Relaxed point defects in HfY4N5 (R-3m)

Each is one defect in a periodic cell, named by the atoms that it adds and removes. Nearby atoms may have rearranged, and its site needn't be the most stable one. Unless it was free, the lattice is the bulk crystal's, which may come from another functional.

One N vacancy (Hf9N44Y36), relaxed in r2SCAN:
89
Lattice="-3.3896 3.914 13.966 -8.4741 -4.8925 13.966 -1.6948 -0.9785 27.932" pbc="T T T"
Hf 0 0 0
N -1.696 -0.979 6.987
Y -3.391 0 8.4
Y -5.035 -2.907 8.456
N -3.399 -1.962 9.844
N -1.694 0.992 9.845
Y -6.781 -3.915 11.224
Y -5.088 -0.973 11.238
Y -1.698 -0.98 11.235
Y -3.398 1.954 11.237
N -5.084 -2.935 12.756
N -3.386 0.002 12.754
Hf -6.779 -1.959 13.969
Hf -3.39 -1.957 13.966
Hf -5.085 0.979 13.966
Hf -1.694 0.977 13.963
N -6.78 -3.915 15.177
N -5.088 -0.98 15.178
N -1.695 -0.979 15.175
N -3.391 1.958 15.176
Y -5.082 -2.934 16.697
Y -3.393 0.005 16.694
N -8.473 -4.892 18.075
N -6.791 -1.951 18.087
N -3.381 -1.952 18.088
N -5.085 0.977 18.074
Y -6.78 -3.914 19.531
Y -8.423 -1.008 19.478
Y -5.084 -0.977 19.532
Y -1.745 -1.007 19.476
Y -3.386 1.955 19.533
N -8.482 -2.922 20.949
N -5.083 -2.935 20.945
N -6.794 0 20.948
N -3.375 0 20.95
Y -8.474 -4.892 22.367
Y -10.169 -2.016 22.42
Y -6.783 -1.955 22.365
Y -3.387 -1.955 22.363
Y -5.085 0.977 22.366
N -6.78 -3.915 23.823
N -8.477 -0.975 23.817
N -5.084 -0.977 23.824
N -1.689 -0.975 23.817
N -3.378 1.951 23.811
Y -8.469 -2.938 25.203
Y -5.086 -2.937 25.187
Y -6.776 -0.005 25.204
Y -3.397 -0.005 25.202
N -8.473 -4.892 26.721
N -10.168 -1.956 26.723
N -6.777 -1.958 26.721
N -3.389 -1.956 26.722
N -5.081 0.98 26.72
Hf -6.779 -3.914 27.932
Hf -8.475 -0.977 27.935
Hf -5.084 -0.979 27.932
Hf -3.39 1.959 27.929
N -8.475 -2.936 29.141
N -5.085 -2.936 29.142
N -6.783 -0.002 29.144
N -3.39 -0.002 29.142
Y -8.473 -4.892 30.674
Y -10.174 -1.954 30.661
Y -6.771 -1.954 30.661
Y -3.388 -1.956 30.677
Y -5.081 0.973 30.66
N -10.166 -3.918 32.047
N -6.785 -3.917 32.047
N -5.086 -0.978 32.04
N -8.474 -0.992 32.053
Y -8.474 -2.877 33.444
Y -5.087 -2.937 33.501
Y -6.778 0 33.498
Y -3.389 0.004 33.499
N -10.161 -1.97 34.915
N -6.787 -1.97 34.914
N -5.077 0.991 34.916
Y -8.475 -0.983 36.331
Y -10.22 -3.885 36.386
N -8.472 -2.94 37.783
N -6.777 0 37.79
Y -10.169 -1.951 39.168
N -10.168 -3.913 40.689
N -8.474 -0.976 40.687
N -10.17 -1.958 43.107
Y -10.169 -3.92 44.627
Y -8.467 -0.973 44.627
N -11.865 -2.931 46.013
